Relaxed point defects in InN5Ti4 (R-3m)

Each is one defect in a periodic cell, named by the atoms that it adds and removes. Nearby atoms may have rearranged, and its site needn't be the most stable one. Unless it was free, the lattice is the bulk crystal's, which may come from another functional.

One In vacancy (In8N45Ti36), relaxed in r2SCAN:
89
Lattice="4.5707 7.9167 0 -9.1415 0 0 -13.7122 -9.676 12.5767" pbc="T T T"
In -6.197 0 0
In -2.944 0 0
In -4.571 2.639 0.015
In -1.472 2.551 0.002
In 1.472 2.551 0.002
N -4.571 0.868 1.439
N -6.104 3.524 1.437
N -3.037 3.524 1.437
N 0 3.521 1.437
N -1.521 6.156 1.436
N 1.521 6.156 1.436
N -7.575 0.905 1.531
N -1.566 0.905 1.531
N -4.571 6.107 1.531
Ti -10.611 -0.851 2.645
Ti -7.671 -0.851 2.645
Ti -9.141 1.688 2.64
Ti -4.571 -0.865 2.696
Ti -6.089 1.76 2.718
Ti -3.053 1.76 2.718
Ti -7.601 4.393 2.694
Ti -4.571 4.393 2.715
Ti -1.541 4.393 2.694
N -4.571 -2.637 3.849
N -10.672 -2.639 3.867
N -7.611 -2.639 3.867
N -9.141 0.001 3.859
N -6.098 -0.008 3.865
N -3.044 -0.008 3.865
N -7.622 2.64 3.864
N -4.571 2.643 3.882
N -1.52 2.64 3.864
Ti -9.141 -1.751 5.036
Ti -9.141 3.53 5.036
Ti -12.198 -1.762 5.059
Ti -6.085 -1.762 5.059
Ti -10.66 0.875 5.053
Ti -7.623 0.875 5.053
Ti -4.571 0.894 5.064
Ti -6.077 3.51 5.079
Ti -3.065 3.51 5.079
N -12.187 -3.516 6.28
N -9.141 -3.516 6.296
N -6.096 -3.516 6.28
N -10.666 -0.88 6.288
N -7.617 -0.88 6.288
N -4.571 -0.88 6.288
N -12.187 1.757 6.297
N -9.141 1.756 6.28
N -6.096 1.757 6.297
Ti -15.218 -5.269 7.497
Ti -12.206 -5.269 7.497
Ti -9.141 -5.289 7.541
Ti -13.712 -2.653 7.513
Ti -10.66 -2.634 7.524
Ti -7.623 -2.634 7.524
Ti -12.198 0.003 7.518
Ti -9.141 -0.008 7.541
Ti -6.085 0.003 7.518
N -16.763 -4.4 8.713
N -13.712 -4.402 8.695
N -10.661 -4.4 8.713
N -15.239 -1.751 8.712
N -12.185 -1.751 8.712
N -9.141 -1.76 8.718
N -13.712 0.878 8.728
N -10.672 0.879 8.71
N -7.611 0.879 8.71
Ti -16.742 -6.152 9.883
Ti -13.712 -6.152 9.862
Ti -10.682 -6.152 9.883
Ti -15.23 -3.519 9.858
Ti -12.194 -3.519 9.858
Ti -9.141 -3.448 9.936
Ti -13.712 -0.894 9.881
Ti -10.611 -0.908 9.932
Ti -7.671 -0.908 9.932
N -13.712 -7.866 11.046
N -16.717 -2.664 11.046
N -10.708 -2.664 11.046
N -19.804 -7.915 11.141
N -16.761 -7.915 11.141
N -18.283 -5.281 11.139
N -15.246 -5.283 11.14
N -12.179 -5.283 11.14
N -13.712 -2.628 11.138
In -13.712 -4.399 12.561
In -16.811 -4.31 12.575
In -10.614 -4.31 12.575
